Relaxed structures: C2/c Y2SiO5(20-1) on P-3m1 Tm2O2S(0001)

1 cell of Y2SiO5(20-1) on 5 of Tm2O2S(0001), with [010] along [1-100]; the film is strained by +3.6% and −4.3% in the plane and +0.3% along its normal. The learned potential PET-MAD placed the film on the substrate, for up to three pairs of terminations. DFT then relaxed up to 6 Å on each side of the interface, with the rest of the substrate held and the rest of the film rigid, and the same atoms of each slab alone.

The interface (90 O, 15 S, 12 Si, 30 Tm and 24 Y atoms), relaxed in r2SCAN+rVV10:
171
Lattice="0 6.418 0 -9.2636 -3.209 0 0 0 53.76" pbc="T T F"
O -5.559 -1.069 6.804
O -7.411 2.14 6.804
O -3.706 2.14 6.804
O -0.001 2.14 6.804
O -1.853 5.349 6.804
Tm -7.412 -2.139 7.425
Tm -5.56 1.07 7.425
Tm -1.854 1.07 7.425
Tm -3.707 4.279 7.425
Tm -0.002 4.279 7.425
S -7.412 0.001 9.324
S -3.707 0.001 9.324
S -0.001 0.001 9.324
S -5.559 3.21 9.324
S -1.854 3.21 9.324
Tm -5.56 -1.07 11.214
Tm -7.413 2.139 11.214
Tm -3.708 2.139 11.214
Tm -0.002 2.139 11.214
Tm -1.855 5.348 11.214
O -7.411 -2.139 11.833
O -5.558 1.07 11.833
O -1.853 1.07 11.833
O -3.705 4.279 11.833
O 0 4.279 11.833
O -5.558 -1.07 13.507
O -7.411 2.139 13.507
O -3.705 2.139 13.507
O 0 2.139 13.507
O -1.853 5.348 13.507
Tm -7.411 -2.139 14.072
Tm -5.558 1.07 14.072
Tm -1.853 1.07 14.072
Tm -3.705 4.279 14.072
Tm 0 4.279 14.072
S -7.411 0 15.907
S -3.705 0 15.907
S 0 0 15.907
S -5.558 3.209 15.907
S -1.853 3.209 15.907
Tm -5.558 -1.07 17.743
Tm -7.411 2.139 17.743
Tm -3.705 2.139 17.743
Tm 0 2.139 17.743
Tm -1.853 5.348 17.743
O -7.411 -2.139 18.308
O -5.558 1.07 18.308
O -1.853 1.07 18.308
O -3.705 4.279 18.308
O 0 4.279 18.308
O -9.26 -1.059 19.98
O -5.554 -1.062 19.981
O -7.418 2.138 19.984
O -3.705 2.136 19.984
O -1.854 5.335 19.989
Tm -1.851 1.057 20.546
Tm 0.001 4.285 20.543
Tm -7.408 -2.139 20.552
Tm -5.546 1.078 20.555
Tm -3.719 4.278 20.556
S -7.335 0.024 22.384
S -0.051 0.066 22.424
S -1.875 3.136 22.353
S -5.574 3.22 22.379
S -3.677 -0.031 22.457
Tm -9.191 -0.826 24.065
Tm -7.393 2.244 24.159
Tm -5.528 -1.151 24.398
Tm -3.552 1.988 24.381
Tm -1.957 5.052 24.355
O -9.094 1.206 24.618
O -3.849 4.072 24.733
O -5.524 1.141 24.923
O -7.612 -2.064 24.956
O -1.662 2.912 25.459
O -2.561 0.273 25.564
O -5.604 -1.284 26.603
O -7.598 0.501 27.118
Y -5.282 0.821 27.085
Si -1.96 2.945 27.056
Y -7.767 -1.678 27.233
O -3.461 2.271 27.293
O -9.012 2.843 27.335
Y -1.926 0.116 27.809
O -0.81 2.102 27.835
O -6.45 2.639 27.774
O -2.129 4.333 27.87
Si -7.905 1.845 27.951
Y -4.638 4.093 28.285
O -4.051 -0.178 28.581
O -6.702 -1.626 29.227
O -8.257 1.514 29.484
O -1.641 -0.213 30.077
Y -1.044 4.035 30.238
O -3.713 4.239 30.433
Si -7.165 -1.414 30.75
Y -3.863 0.002 30.758
O -4.939 1.972 30.791
O -8.675 -0.783 30.915
O -2.309 2.34 31.272
Si -3.819 2.965 31.447
O -6.058 -0.464 31.486
Y -7.157 1.499 31.46
O -7.267 3.683 31.682
Y -0.717 0.735 31.881
O -0.113 4.942 32.045
O -2.826 0.092 32.724
O -4.232 3.31 32.971
O -6.957 1.723 33.644
Y -6.346 3.94 33.811
O -9.045 -2.73 34.005
Si -3.255 -0.242 34.24
Y -9.191 1.507 34.245
O -0.997 2.747 34.329
O -4.769 -0.853 34.404
O -7.631 -0.835 34.836
O -2.139 5.19 34.912
Si -9.145 -1.448 35.001
Y -3.205 3.219 34.996
O -3.355 1.039 35.238
Y -6.051 0.786 35.43
O -5.441 3.003 35.596
O -8.167 1.42 36.27
O -0.31 1.427 36.517
O -3.023 2.997 37.198
Y -2.418 0.787 37.362
O -5.128 1.042 37.56
Si -8.588 1.755 37.788
Y -5.261 3.223 37.803
O -6.323 -1.224 37.888
O -0.827 5.608 37.971
O -3.705 -0.878 38.375
Y -8.536 -1.706 38.539
O -7.473 2.74 38.457
Si -5.209 -0.239 38.555
O -8.667 0.474 38.782
Y -2.116 3.944 38.982
O -1.512 1.733 39.146
O -4.226 3.301 39.825
O -5.631 0.101 40.072
O -8.356 -1.486 40.745
Y -7.745 0.731 40.912
O -1.181 3.688 41.106
Y -1.327 1.507 41.346
Si -4.654 2.967 41.341
O -2.396 -0.463 41.43
O -6.168 2.356 41.505
O -9.041 2.441 41.782
O -3.538 1.927 41.902
Y -4.561 -0.024 42.03
Si -1.25 4.995 42.087
O -4.702 4.206 42.418
Y -7.459 -2.473 42.545
O -6.813 -0.258 42.711
O -0.241 1.494 43.368
O -1.571 4.838 43.651
O -4.403 -0.065 44.261
O -7.434 2.412 44.286
Y -3.778 4.196 44.626
O -2.335 2.529 44.723
Y -6.67 0.239 44.769
Si -0.743 2.085 44.79
O -6.202 -1.901 45.324
O -8.914 -0.032 45.296
Y -0.422 5.261 45.617
Si -6.675 2.992 45.671
Y -3.276 0.85 45.838
O -5.244 2.127 45.751
O -0.961 0.916 45.898
O -2.659 5.218 46.177
O -7.751 2.542 46.757

The strained slab of C2/c Y2SiO5(20-1) alone (60 O, 12 Si and 24 Y atoms), relaxed in r2SCAN+rVV10:
96
Lattice="0 6.418 0 -9.2636 -3.209 0 0 0 34.56" pbc="T T F"
O -0.721 2.533 6.945
O -5.812 -1.179 7.497
O -7.522 0.939 7.76
Y -5.208 0.866 7.846
O -3.25 2.143 7.918
Si -1.811 2.994 8.015
Y -8.041 -1.137 8.076
O -2.278 4.524 8.344
O -8.825 3.205 8.391
Y -1.816 0.244 8.909
Si -7.742 2.095 8.881
O -6.153 2.551 8.958
Y -4.688 4.206 9.037
O -4.075 -0.058 9.42
O -1.077 2.416 9.41
O -6.86 -1.519 10.04
O -8.249 1.481 10.289
O -1.669 -0.262 10.958
Y -1.035 3.947 11.144
O -3.761 4.176 11.23
Si -7.196 -1.411 11.608
Y -3.921 -0.056 11.663
O -4.941 1.896 11.761
O -8.675 -0.753 11.894
O -2.308 2.342 12.202
O -6.06 -0.493 12.339
Y -7.164 1.49 12.323
Si -3.832 2.94 12.316
O -7.269 3.687 12.548
Y -0.719 0.738 12.748
O -0.114 4.946 12.912
O -2.828 0.095 13.591
O -4.233 3.313 13.838
O -6.958 1.726 14.511
Y -6.348 3.943 14.678
O -9.046 -2.727 14.872
Si -3.256 -0.238 15.107
Y -9.192 1.511 15.112
O -0.998 2.75 15.196
O -4.771 -0.85 15.271
O -7.633 -0.831 15.702
O -2.14 5.193 15.779
Si -9.146 -1.445 15.868
Y -3.206 3.223 15.862
O -3.356 1.043 16.105
Y -6.053 0.79 16.297
O -5.442 3.007 16.463
O -8.168 1.424 17.137
O -0.311 1.431 17.384
O -3.025 3 18.065
Y -2.419 0.791 18.229
O -5.129 1.046 18.427
Si -8.589 1.759 18.655
Y -5.263 3.226 18.67
O -6.324 -1.221 18.755
O -0.828 5.612 18.838
O -3.706 -0.875 19.242
O -7.475 2.743 19.324
Y -8.537 -1.702 19.406
Si -5.21 -0.235 19.422
O -8.668 0.478 19.649
Y -2.118 3.947 19.848
O -1.513 1.737 20.013
O -4.227 3.304 20.692
O -5.633 0.104 20.939
O -8.357 -1.483 21.612
Y -7.747 0.734 21.779
O -1.182 3.691 21.973
Y -1.328 1.511 22.213
Si -4.656 2.97 22.208
O -2.397 -0.459 22.297
O -6.17 2.359 22.372
O -9.043 2.444 22.649
O -3.54 1.931 22.769
Y -4.562 -0.02 22.897
Si -1.252 4.999 22.954
O -4.704 4.21 23.284
Y -7.461 -2.47 23.412
O -6.815 -0.255 23.577
O -0.243 1.498 24.235
O -1.572 4.841 24.518
O -4.405 -0.062 25.128
O -7.436 2.415 25.152
Y -3.779 4.2 25.492
Y -6.671 0.242 25.636
O -2.336 2.532 25.59
Si -0.745 2.088 25.657
O -6.203 -1.897 26.191
O -8.915 -0.029 26.162
Si -6.676 2.996 26.537
Y -0.423 5.264 26.484
O -5.246 2.131 26.618
Y -3.277 0.853 26.705
O -0.962 0.92 26.765
O -2.661 5.221 27.044
O -7.752 2.545 27.624
